Relaxed structures from a DFT study of interstitial H in amorphous InGaZnO4 of low density (4.75 g/cm³)

They can include metastable forms and reference structures, such as a clean host or a free molecule. Learned potentials proposed many of the starting structures, and made any amorphous part.

A periodic cell (Ga24HIn24O96Zn24, charge +1), relaxed in r2SCAN:
169
Lattice="13.9776 0 0 0 13.9776 0 0 0 13.9776" pbc="T T T"
In 5.894 4.091 0.011
O 2.148 1.404 0.158
In 0.593 4.392 0.216
O 13.28 0.302 0.343
Zn 3.992 0.627 0.279
O 12.841 3.028 0.266
O 13.415 10.357 0.333
O 10.541 12.673 0.27
O 2.358 5.741 0.523
O 10.745 5.32 0.719
O 10.241 9.632 0.721
Ga 10.659 7.792 0.845
Ga 8.915 5.575 0.946
O 8.815 7.409 0.908
O 7.593 11.512 1.122
In 11.613 11.056 1.167
In 5.235 7.489 1.348
In 8.344 9.463 1.447
Zn 10.883 3.573 1.504
O 6.279 9.219 1.485
In 0.712 12.177 1.486
Ga 12.904 1.681 1.606
O 3.321 8.365 1.629
Ga 2.022 7.012 1.771
O 0.313 7.74 1.861
O 4.263 11.436 1.863
O 4.614 0.721 2.008
O 5.746 3.652 2.043
Ga 6.039 11.032 2.013
Zn 1.881 1.315 2.203
O 0.272 4.762 2.225
O 12.821 12.425 2.315
O 1.999 13.411 2.434
O 2.849 2.99 2.496
O 11.368 7.335 2.49
Ga 3.28 10.002 2.502
O 8.624 4.875 2.644
O 1.444 10.441 2.577
O 11.553 2.324 2.739
Ga 4.614 2.402 2.816
O 0.17 1.813 2.878
Zn 3.803 13.168 2.984
In 13.018 6.194 3.118
O 5.509 6.444 3.118
O 12.01 9.993 3.121
Ga 1.76 4.213 3.308
Zn 6.768 4.75 3.256
Zn 13.821 9.098 3.342
O 2.336 6.114 3.352
O 8.952 9.582 3.451
H 1.294 10.791 3.511
O 6.235 10.929 3.864
Ga 12.619 11.583 3.932
In 10.767 8.572 4.105
Ga 3.992 6.021 4.17
In 9.892 5.024 4.3
O 3.553 9.85 4.274
O 11.985 4.864 4.394
O 5.086 2.142 4.538
In 12.996 2.65 4.51
O 13.257 7.678 4.627
Ga 7.708 10.187 4.651
O 0.129 10.823 4.66
O 0.774 3.813 4.793
O 11.286 12.404 4.797
O 4.124 13.055 4.844
O 3.517 4.426 4.918
O 9.813 6.935 5.029
Zn 6.28 7.119 5.131
O 6.59 5.145 5.18
In 4.697 11.185 5.389
Zn 5.155 3.681 5.636
O 9.05 3.651 5.566
O 4.415 7.066 5.581
Zn 3.3 8.531 5.645
Zn 4.917 0.594 5.677
O 7.229 8.683 5.668
O 8.274 11.617 5.681
Zn 11.837 13.884 5.701
O 13.283 1.007 5.855
Zn 10.142 11.386 5.906
Zn 1.962 4.477 6.093
O 10.417 9.452 6.053
O 6.811 0.499 6.18
O 11.825 3.119 6.386
Zn 12.282 4.961 6.449
Zn 0.41 10.426 6.441
In 13.892 7.506 6.645
In 8.936 7.977 6.614
O 1.628 8.674 6.552
Zn 9.969 2.403 6.657
Ga 7.348 12.814 6.717
In 7.649 4.428 6.904
O 0.234 5.493 6.965
O 10.647 0.629 7.147
O 4.042 9.799 7.053
O 5.846 11.814 7.066
O 5.851 3.496 7.487
O 13.109 9.217 7.498
O 4.481 1.268 7.641
O 8.421 6.173 7.619
O 10.646 11.762 7.74
In 12.563 1.695 7.827
O 2.599 4.42 7.891
O 1.403 11.085 7.922
In 6.778 1.44 8.048
O 11.632 5.836 8.064
Ga 2.522 9.537 8.113
O 8.492 2.793 8.197
Zn 3.979 3.169 8.213
In 11.186 9.767 8.187
O 8.095 13.494 8.274
Zn 4.88 11.04 8.393
Ga 9.907 13.337 8.354
Ga 0.893 4.554 8.524
O 9.87 8.182 8.539
O 0.219 2.827 8.661
Ga 9.94 6.321 8.682
O 13.403 0.122 9.003
O 11.261 2.759 9.248
O 2.645 13.65 9.344
Ga 4.129 0.743 9.39
O 1.527 8.641 9.387
Zn 0.009 9.856 9.374
Ga 2.117 11.929 9.443
In 1.116 1.182 9.644
O 3.518 10.721 9.578
Ga 9.518 3.236 9.697
In 12.095 4.584 9.822
O 12.248 10.506 9.814
O 5.9 0.821 9.928
O 3.137 2.254 9.943
O 0.051 5.403 9.898
O 9.864 5.054 10.002
O 10.535 13.465 10.047
In 12.468 12.58 10.102
O 0.657 11.619 10.473
Zn 2.015 8.14 11.125
O 8.875 2.406 11.211
Zn 9.644 0.508 11.4
Zn 0.962 5.544 11.559
O 2.714 6.488 11.635
O 1.142 1.089 11.671
O 11.865 4.237 11.878
In 6.409 0.8 11.955
In 2.884 2.389 12.138
O 11.403 1.009 12.225
O 12.639 12.398 12.18
O 0.897 9.076 12.35
O 4.386 0.756 12.444
O 1.467 3.89 12.426
In 0.276 11.07 12.445
O 8.139 13.722 12.438
Ga 11.617 2.712 12.836
O 4.21 3.916 12.785
Ga 8.539 3.065 12.958
Ga 3.499 5.618 13.038
Zn 11.867 5.738 13.073
O 6.865 2.36 13.217
O 13.84 6.111 13.157
Ga 0.933 0.308 13.272
Ga 11.834 13.578 13.3
O 11.698 7.658 13.353
O 1.375 12.504 13.521
O 7.924 4.72 13.645
O 5.152 6.162 13.814
In 13.673 8.191 13.786
O 10.057 2.717 13.888
Zn 8.606 12.679 13.957

A periodic cell (Ga24HIn24O96Zn24, charge +1), relaxed in HSE06:
169
Lattice="13.9776 0 0 0 13.9776 0 0 0 13.9776" pbc="T T T"
In 5.887 4.095 0.001
O 2.155 1.385 0.16
In 0.569 4.43 0.204
O 13.274 0.326 0.347
Zn 3.981 0.597 0.284
O 12.831 3.047 0.255
O 13.388 10.333 0.301
O 10.552 12.65 0.26
O 2.336 5.769 0.497
O 10.736 5.325 0.723
O 10.236 9.623 0.745
Ga 8.911 5.577 0.945
O 8.819 7.408 0.917
Ga 10.662 7.784 0.852
O 7.576 11.497 1.106
In 11.621 11.038 1.151
In 5.223 7.488 1.344
In 8.331 9.459 1.419
Zn 10.841 3.562 1.512
O 6.274 9.208 1.455
In 0.728 12.197 1.516
Ga 12.905 1.716 1.599
O 3.325 8.364 1.666
Ga 2.014 7.016 1.767
O 0.312 7.741 1.83
O 4.26 11.427 1.865
O 4.622 0.72 2.009
O 5.757 3.641 2.024
Ga 6.03 11.013 2.003
Zn 1.884 1.326 2.208
O 0.268 4.784 2.212
O 12.83 12.387 2.303
O 2.862 2.993 2.514
O 11.381 7.346 2.499
Ga 3.267 10.01 2.52
O 2.007 13.424 2.454
O 8.647 4.862 2.644
O 1.436 10.45 2.571
O 11.563 2.331 2.744
Ga 4.627 2.4 2.812
O 0.173 1.843 2.865
Zn 3.814 13.173 2.996
In 13.01 6.184 3.135
O 5.513 6.428 3.093
O 11.995 9.983 3.127
Zn 6.779 4.743 3.243
Ga 1.749 4.215 3.289
O 2.356 6.092 3.324
Zn 13.798 9.074 3.329
O 8.907 9.587 3.426
H 1.258 10.77 3.509
O 6.209 10.906 3.856
Ga 12.617 11.566 3.928
In 10.696 8.592 4.063
Ga 4.003 6.013 4.15
In 9.879 5.038 4.319
O 3.527 9.892 4.294
O 11.959 4.881 4.402
O 5.103 2.154 4.532
In 13.016 2.632 4.518
O 13.362 7.633 4.617
Ga 7.687 10.193 4.648
O 0.129 10.813 4.653
O 0.771 3.827 4.78
O 11.3 12.393 4.799
O 3.534 4.441 4.932
O 4.132 13.063 4.86
O 9.778 6.955 5.002
Zn 6.286 7.116 5.137
O 6.61 5.145 5.176
In 4.695 11.201 5.399
O 4.419 7.082 5.539
Zn 5.17 3.69 5.635
O 9.074 3.685 5.612
O 8.262 11.641 5.642
Zn 4.917 0.615 5.683
Zn 3.317 8.55 5.65
O 7.244 8.686 5.67
Zn 11.803 13.888 5.707
O 13.277 0.989 5.845
Zn 10.126 11.383 5.888
O 10.412 9.447 6.023
Zn 1.972 4.471 6.084
O 6.803 0.502 6.208
O 11.857 3.102 6.38
Zn 0.438 10.42 6.436
Zn 12.283 4.952 6.458
In 13.933 7.506 6.633
In 8.944 7.986 6.61
O 1.651 8.676 6.575
Zn 9.993 2.426 6.702
Ga 7.349 12.815 6.718
In 7.647 4.441 6.918
O 0.224 5.498 6.977
O 4.055 9.796 7.068
O 5.864 11.793 7.062
O 10.658 0.626 7.17
O 5.859 3.512 7.494
O 13.116 9.199 7.48
O 8.413 6.191 7.617
O 4.486 1.29 7.662
O 10.605 11.738 7.729
In 12.585 1.681 7.82
O 2.586 4.413 7.892
O 1.415 11.081 7.94
In 6.772 1.447 8.058
O 11.602 5.819 8.073
Ga 2.541 9.54 8.13
O 8.476 2.798 8.211
In 11.203 9.769 8.165
Zn 3.987 3.192 8.251
O 8.103 13.489 8.267
Zn 4.931 10.994 8.406
Ga 9.909 13.32 8.362
Ga 0.88 4.524 8.513
O 9.882 8.194 8.521
O 0.255 2.779 8.629
Ga 9.924 6.333 8.687
O 13.4 0.121 9.027
O 11.25 2.785 9.209
Ga 4.13 0.752 9.399
O 1.55 8.651 9.402
Zn 0.03 9.872 9.357
O 2.651 13.649 9.356
Ga 2.138 11.923 9.461
O 3.545 10.729 9.587
In 1.12 1.164 9.659
Ga 9.51 3.246 9.698
In 12.063 4.595 9.824
O 12.263 10.528 9.774
O 5.902 0.819 9.932
O 0.033 5.339 9.898
O 3.144 2.251 9.968
O 9.835 5.066 10.003
In 12.47 12.581 10.118
O 10.536 13.445 10.053
O 0.685 11.606 10.496
Zn 2.045 8.161 11.145
O 8.897 2.415 11.214
Zn 9.637 0.499 11.403
Zn 0.97 5.522 11.544
O 2.714 6.479 11.622
O 1.152 1.087 11.68
O 11.822 4.233 11.868
In 6.399 0.795 11.958
In 2.885 2.386 12.154
O 12.669 12.417 12.182
O 11.381 1.008 12.254
O 0.922 9.083 12.376
O 8.119 13.72 12.438
O 4.393 0.752 12.452
O 1.475 3.885 12.453
In 0.291 11.069 12.461
Ga 11.595 2.716 12.842
O 4.206 3.917 12.79
Ga 8.527 3.079 12.945
Ga 3.492 5.616 13.031
Zn 11.843 5.74 13.064
O 13.819 6.113 13.122
O 6.854 2.381 13.176
Ga 0.925 0.31 13.279
Ga 11.842 13.576 13.309
O 11.693 7.661 13.359
O 1.356 12.506 13.551
O 7.912 4.724 13.651
O 5.137 6.164 13.817
In 13.667 8.187 13.767
O 10.034 2.727 13.889
Zn 8.609 12.673 13.955

A periodic cell (Ga24HIn24O96Zn24, charge +1), relaxed in r2SCAN:
169
Lattice="13.9776 0 0 0 13.9776 0 0 0 13.9776" pbc="T T T"
In 5.921 4.068 0.025
O 13.177 10.221 0.097
O 2.165 1.389 0.182
In 0.592 4.394 0.215
O 13.233 0.32 0.315
Zn 4.024 0.633 0.316
O 12.843 3.021 0.256
O 10.501 12.632 0.284
O 2.356 5.728 0.507
O 10.735 5.266 0.704
O 10.203 9.64 0.686
Ga 10.635 7.806 0.808
O 8.796 7.398 0.896
Ga 8.92 5.569 0.956
O 7.561 11.502 1.148
In 11.613 11.017 1.21
In 5.245 7.472 1.367
Zn 10.87 3.543 1.496
O 6.289 9.199 1.512
In 8.341 9.456 1.486
Ga 12.904 1.693 1.606
Ga 2.027 7.028 1.74
O 3.358 8.328 1.666
In 0.836 12.151 1.697
O 0.288 7.662 1.8
O 4.241 11.431 1.891
O 4.689 0.749 2.024
Ga 6.003 10.996 2.039
O 5.787 3.663 2.061
Zn 1.909 1.365 2.234
O 0.256 4.72 2.228
O 1.363 10.244 2.241
O 12.852 12.411 2.281
O 2.886 3.019 2.507
O 11.328 7.33 2.458
Ga 3.148 10.017 2.493
O 2.099 13.485 2.476
O 11.554 2.321 2.745
O 8.636 4.895 2.666
Ga 4.65 2.425 2.839
O 0.169 1.779 2.876
Zn 3.899 13.18 2.996
In 13.045 6.264 3.057
O 5.518 6.445 3.147
O 12.033 10.012 3.108
Ga 1.766 4.237 3.296
Zn 6.782 4.777 3.288
O 2.325 6.121 3.335
Zn 0.035 9.271 3.356
O 8.985 9.589 3.478
O 6.256 10.93 3.888
Ga 12.597 11.617 3.933
In 10.842 8.585 4.106
Ga 3.973 6.066 4.173
In 9.941 5.054 4.289
O 3.535 9.886 4.257
O 12.04 4.915 4.372
In 13.012 2.68 4.49
O 5.117 2.177 4.564
O 13.297 7.777 4.555
Ga 7.732 10.194 4.672
O 0.069 10.896 4.718
O 11.216 12.464 4.716
O 0.818 3.779 4.79
O 3.54 4.467 4.933
O 4.172 13.087 4.862
O 9.911 6.95 5.063
O 6.598 5.176 5.214
Zn 6.256 7.144 5.152
In 4.693 11.199 5.38
O 9.08 3.692 5.566
O 4.384 7.129 5.577
Zn 3.263 8.596 5.638
Zn 11.815 13.915 5.643
Zn 4.948 0.625 5.692
Zn 5.167 3.723 5.657
O 7.249 8.683 5.678
O 8.29 11.599 5.746
O 13.275 1.017 5.827
Zn 10.175 11.414 5.899
Zn 1.982 4.476 6.09
O 10.437 9.48 6.061
O 6.837 0.504 6.215
O 11.841 3.147 6.358
Zn 12.293 4.993 6.427
Zn 0.366 10.473 6.467
Zn 9.984 2.428 6.65
In 13.897 7.523 6.563
In 8.962 7.982 6.606
O 1.605 8.729 6.577
Ga 7.349 12.809 6.754
In 7.67 4.443 6.911
O 0.254 5.516 6.937
O 10.659 0.65 7.131
O 3.976 9.875 7.07
O 5.832 11.829 7.085
O 5.868 3.514 7.511
O 13.091 9.167 7.523
O 8.437 6.188 7.625
O 4.49 1.292 7.65
O 10.771 11.802 7.727
In 12.586 1.718 7.785
O 2.607 4.426 7.896
In 6.786 1.459 8.067
O 11.641 5.829 8.061
Ga 2.485 9.571 8.147
O 1.238 11.055 8.07
O 8.505 2.798 8.197
Zn 3.993 3.186 8.224
In 11.186 9.768 8.174
Ga 9.941 13.349 8.334
O 8.129 13.478 8.302
Zn 4.813 11.117 8.405
Ga 0.898 4.585 8.508
O 9.881 8.19 8.546
O 0.216 2.856 8.668
Ga 9.955 6.324 8.684
O 13.438 0.155 8.97
O 11.272 2.75 9.222
Zn 13.951 9.732 9.347
O 2.622 13.667 9.302
Ga 4.121 0.741 9.384
O 1.546 8.628 9.432
Ga 2.037 11.97 9.511
O 3.453 10.779 9.597
In 1.125 1.226 9.67
Ga 9.537 3.234 9.694
In 12.114 4.571 9.804
O 12.275 10.488 9.837
O 5.894 0.801 9.931
O 0.058 5.42 9.89
O 3.14 2.252 9.966
O 9.879 5.051 10
In 12.529 12.568 9.962
O 10.583 13.425 10.034
O 0.604 11.835 10.634
Zn 2.063 8.075 11.148
O 8.909 2.38 11.204
Zn 9.661 0.482 11.368
Zn 0.985 5.49 11.549
O 2.754 6.412 11.616
O 1.159 1.021 11.695
O 11.857 4.19 11.851
In 6.412 0.772 11.957
O 11.446 0.963 12.189
In 2.893 2.358 12.167
H 11.69 11.526 12.212
O 12.358 12.229 12.187
O 1.446 3.832 12.426
O 0.986 9.021 12.389
O 8.158 13.698 12.427
O 4.395 0.723 12.47
In 0.36 10.993 12.509
Ga 11.639 2.675 12.821
O 4.22 3.878 12.822
Ga 8.562 3.028 12.96
Ga 3.529 5.59 13.055
Zn 11.836 5.688 13.052
O 13.82 6.07 13.108
O 6.883 2.333 13.209
Ga 0.938 0.297 13.327
O 11.646 7.595 13.309
Ga 11.754 13.619 13.391
O 1.252 12.484 13.632
O 7.953 4.678 13.655
O 5.176 6.137 13.83
In 13.636 8.133 13.751
O 10.08 2.629 13.878
Zn 8.546 12.657 13.975

A periodic cell (Ga24HIn24O96Zn24, charge +1), relaxed in HSE06:
169
Lattice="13.9776 0 0 0 13.9776 0 0 0 13.9776" pbc="T T T"
In 5.915 4.069 0.013
O 13.144 10.198 0.044
O 2.177 1.364 0.189
O 12.835 3.041 0.241
In 0.569 4.432 0.201
O 13.229 0.347 0.324
Zn 4.02 0.599 0.319
O 10.514 12.613 0.283
O 2.338 5.75 0.48
O 10.724 5.267 0.705
O 10.197 9.633 0.705
Ga 10.636 7.801 0.809
O 8.799 7.397 0.898
Ga 8.917 5.571 0.952
O 7.537 11.488 1.126
In 11.625 10.993 1.196
In 5.229 7.469 1.359
In 8.321 9.454 1.448
Zn 10.82 3.531 1.508
O 6.277 9.188 1.473
Ga 12.908 1.736 1.6
Ga 2.018 7.025 1.734
O 3.357 8.322 1.704
In 0.853 12.16 1.735
O 0.283 7.651 1.763
O 4.231 11.419 1.893
O 4.692 0.741 2.026
O 5.799 3.647 2.04
Ga 5.989 10.976 2.025
Zn 1.916 1.365 2.243
O 0.252 4.745 2.212
O 1.358 10.248 2.247
O 12.861 12.372 2.266
O 2.898 3.016 2.527
O 11.335 7.346 2.462
Ga 3.139 10.016 2.513
O 2.098 13.487 2.516
O 8.663 4.878 2.663
O 11.568 2.333 2.754
Ga 4.664 2.419 2.833
O 0.177 1.817 2.861
Zn 3.905 13.18 3.012
In 13.044 6.277 3.067
O 5.524 6.425 3.117
O 12.013 10.005 3.115
Ga 1.75 4.232 3.274
Zn 6.797 4.766 3.269
O 2.346 6.092 3.306
Zn 0.034 9.276 3.377
O 8.929 9.598 3.443
O 6.217 10.902 3.876
Ga 12.579 11.611 3.928
Ga 3.987 6.052 4.148
In 10.752 8.612 4.055
In 9.934 5.075 4.304
O 3.494 9.931 4.286
O 12.019 4.954 4.38
In 13.037 2.657 4.503
O 13.419 7.744 4.544
O 5.136 2.183 4.556
Ga 7.701 10.198 4.664
O 0.046 10.906 4.726
O 11.209 12.465 4.705
O 0.815 3.793 4.78
O 3.563 4.479 4.949
O 4.18 13.09 4.88
O 9.854 6.98 5.024
O 6.621 5.173 5.204
Zn 6.264 7.137 5.152
In 4.688 11.211 5.395
O 4.389 7.142 5.527
O 9.116 3.735 5.617
Zn 3.282 8.61 5.649
Zn 4.947 0.642 5.699
Zn 5.188 3.728 5.652
O 7.255 8.686 5.677
O 8.264 11.623 5.702
Zn 11.769 13.923 5.651
O 13.266 0.989 5.818
Zn 10.144 11.416 5.874
O 10.424 9.481 6.027
Zn 1.997 4.474 6.078
O 6.826 0.506 6.248
O 11.887 3.132 6.35
Zn 12.299 4.988 6.431
Zn 0.4 10.478 6.466
In 13.942 7.527 6.551
In 8.963 7.994 6.601
O 1.628 8.735 6.603
Zn 10.018 2.463 6.702
Ga 7.346 12.809 6.761
In 7.67 4.459 6.922
O 0.246 5.525 6.947
O 3.996 9.862 7.093
O 5.844 11.81 7.088
O 10.67 0.654 7.158
O 5.878 3.529 7.515
O 13.097 9.153 7.504
O 8.426 6.21 7.623
O 4.488 1.317 7.673
O 10.728 11.783 7.703
In 12.614 1.699 7.779
O 2.595 4.42 7.895
In 6.779 1.473 8.076
O 11.612 5.817 8.064
In 11.198 9.774 8.142
O 1.266 11.058 8.08
O 8.488 2.808 8.212
Ga 2.505 9.572 8.168
Zn 3.998 3.208 8.255
Ga 9.945 13.335 8.341
O 8.139 13.47 8.298
Zn 4.862 11.066 8.426
Ga 0.884 4.552 8.492
O 9.891 8.206 8.524
O 0.256 2.803 8.633
Ga 9.94 6.34 8.684
O 13.437 0.149 9.001
O 11.259 2.783 9.173
Zn 13.96 9.733 9.321
O 2.632 13.662 9.33
Ga 4.122 0.752 9.395
O 1.563 8.639 9.45
Ga 2.058 11.96 9.533
O 3.478 10.777 9.614
In 1.132 1.207 9.69
Ga 9.53 3.247 9.697
In 12.079 4.587 9.804
O 12.284 10.506 9.793
O 5.898 0.805 9.934
O 0.041 5.352 9.885
O 3.141 2.246 9.995
O 9.852 5.067 9.998
In 12.54 12.565 9.989
O 10.593 13.409 10.037
O 0.627 11.808 10.656
O 8.932 2.388 11.207
Zn 2.095 8.094 11.168
Zn 9.656 0.469 11.37
Zn 0.994 5.464 11.53
O 2.753 6.403 11.602
O 1.16 1.02 11.711
O 11.813 4.183 11.839
In 6.405 0.766 11.957
O 11.421 0.962 12.223
In 2.894 2.351 12.185
H 11.729 11.534 12.237
O 12.38 12.245 12.196
O 1.027 9.025 12.431
O 8.139 13.692 12.425
O 4.404 0.716 12.476
O 1.459 3.827 12.454
In 0.396 10.986 12.534
Ga 11.614 2.681 12.829
O 4.218 3.875 12.824
Ga 8.551 3.039 12.948
Ga 3.521 5.584 13.043
Zn 11.813 5.685 13.043
O 13.801 6.069 13.068
O 6.872 2.351 13.168
Ga 0.932 0.297 13.341
O 11.644 7.593 13.312
Ga 11.762 13.619 13.41
O 7.94 4.681 13.66
In 13.633 8.122 13.73
O 1.235 12.486 13.669
O 5.161 6.136 13.828
O 10.056 2.637 13.883
Zn 8.552 12.65 13.973

A periodic cell (Ga24HIn24O96Zn24, charge +1), relaxed in r2SCAN:
169
Lattice="13.9776 0 0 0 13.9776 0 0 0 13.9776" pbc="T T T"
In 5.827 4.041 0.022
O 2.103 1.395 0.191
In 0.554 4.427 0.218
O 13.191 10.229 0.156
O 13.194 0.408 0.34
Zn 3.928 0.602 0.321
O 12.75 3.121 0.296
O 10.524 12.635 0.274
O 2.324 5.742 0.494
O 10.652 5.405 0.65
O 10.248 9.606 0.566
Ga 8.783 5.519 0.941
Ga 10.698 7.393 0.922
O 8.814 7.376 0.953
O 7.616 11.427 1.103
In 11.662 11.1 1.195
In 5.221 7.452 1.351
O 6.291 9.165 1.439
Zn 10.873 3.655 1.497
In 8.345 9.385 1.469
Ga 12.861 1.749 1.623
O 3.353 8.329 1.637
Ga 2.025 7.033 1.741
In 0.884 12.161 1.707
O 0.288 7.671 1.84
O 4.267 11.422 1.861
O 4.71 0.727 1.99
Ga 6.026 10.964 1.982
O 5.774 3.644 2.062
Zn 1.861 1.362 2.241
O 0.282 4.721 2.245
O 1.388 10.25 2.25
O 12.903 12.447 2.305
O 2.886 2.995 2.502
Ga 3.172 10.014 2.474
O 2.127 13.497 2.519
O 11.398 7.253 2.574
O 8.642 4.858 2.66
Ga 4.645 2.385 2.829
O 11.53 2.425 2.763
O 0.132 1.801 2.893
Zn 3.937 13.174 2.991
O 5.531 6.428 3.125
O 12.005 10.033 3.055
In 13.152 6.242 3.185
Ga 1.8 4.223 3.311
Zn 6.777 4.736 3.296
O 2.341 6.124 3.331
Zn 0.05 9.275 3.351
O 9.051 9.585 3.408
O 6.288 10.886 3.823
Ga 12.607 11.619 3.926
Ga 3.994 6.052 4.165
In 10.909 8.587 4.15
O 3.583 9.842 4.228
In 9.953 5.057 4.306
O 12.052 4.913 4.426
In 13.009 2.692 4.525
O 5.087 2.151 4.563
O 13.287 7.805 4.617
Ga 7.784 10.195 4.607
O 0.053 10.852 4.706
O 11.234 12.464 4.718
O 0.81 3.818 4.796
O 3.525 4.456 4.917
O 4.219 13.041 4.851
O 9.896 6.96 5.05
Zn 6.281 7.142 5.13
O 6.59 5.159 5.202
In 4.744 11.147 5.352
O 9.084 3.698 5.575
O 4.416 7.105 5.569
Zn 3.279 8.566 5.617
O 7.286 8.688 5.615
O 8.308 11.633 5.648
Zn 4.936 0.598 5.699
Zn 5.147 3.698 5.653
Zn 11.815 13.915 5.656
O 13.274 1.018 5.847
Zn 10.179 11.421 5.897
Zn 1.978 4.505 6.1
O 10.448 9.485 6.055
O 6.828 0.505 6.2
O 11.844 3.143 6.4
Zn 12.301 4.989 6.46
Zn 0.403 10.483 6.461
In 13.9 7.548 6.648
In 8.968 7.993 6.604
O 1.629 8.707 6.557
Zn 9.983 2.432 6.667
Ga 7.369 12.809 6.707
In 7.654 4.438 6.911
O 0.254 5.527 6.961
O 4.034 9.816 7.04
O 5.897 11.767 7.041
O 10.648 0.643 7.137
O 5.849 3.505 7.499
O 13.117 9.228 7.542
O 8.428 6.193 7.611
O 4.486 1.27 7.664
O 10.682 11.785 7.73
In 12.568 1.686 7.818
O 2.6 4.416 7.902
O 1.382 11.091 7.966
In 6.777 1.433 8.07
O 11.634 5.843 8.07
Ga 2.525 9.551 8.117
O 8.483 2.797 8.195
Zn 3.98 3.168 8.23
In 11.2 9.79 8.2
O 8.108 13.481 8.277
Zn 4.882 11.059 8.367
Ga 9.923 13.349 8.352
Ga 0.893 4.566 8.523
O 9.883 8.197 8.539
O 0.193 2.846 8.689
Ga 9.941 6.331 8.68
O 13.4 0.13 9.017
O 11.235 2.742 9.231
Ga 4.112 0.743 9.409
O 1.544 8.649 9.4
Zn 0.019 9.867 9.405
O 2.626 13.656 9.354
Ga 2.118 11.93 9.481
O 3.537 10.743 9.571
In 1.1 1.191 9.678
Ga 9.504 3.242 9.698
In 12.103 4.552 9.78
O 12.246 10.518 9.848
O 5.884 0.806 9.949
O 0.037 5.414 9.89
O 3.112 2.251 9.967
O 9.857 5.058 9.994
In 12.481 12.59 10.13
O 10.532 13.463 10.055
O 0.672 11.61 10.531
Zn 2.014 8.14 11.143
O 8.846 2.406 11.203
Zn 9.596 0.494 11.387
Zn 0.962 5.521 11.545
O 2.706 6.461 11.613
O 1.123 1.028 11.706
O 11.827 4.214 11.836
In 6.354 0.757 11.986
In 2.826 2.357 12.173
O 12.677 12.473 12.203
O 11.306 1.026 12.266
O 1.382 3.851 12.426
O 0.93 9.07 12.386
O 4.339 0.727 12.476
In 0.281 11.072 12.512
O 8.108 13.701 12.451
O 4.15 3.889 12.797
Ga 11.565 2.727 12.85
Ga 8.487 3.058 12.937
Zn 11.843 5.765 12.915
Ga 3.486 5.614 13.029
O 13.79 6.12 13.114
O 6.83 2.335 13.219
Ga 0.866 0.288 13.331
O 11.605 7.655 13.349
Ga 11.802 13.599 13.319
O 7.837 4.716 13.608
H 10.393 9.434 13.599
O 1.3 12.502 13.66
O 5.136 6.124 13.812
In 13.642 8.179 13.78
O 10.005 2.811 13.901
Zn 8.579 12.65 13.961
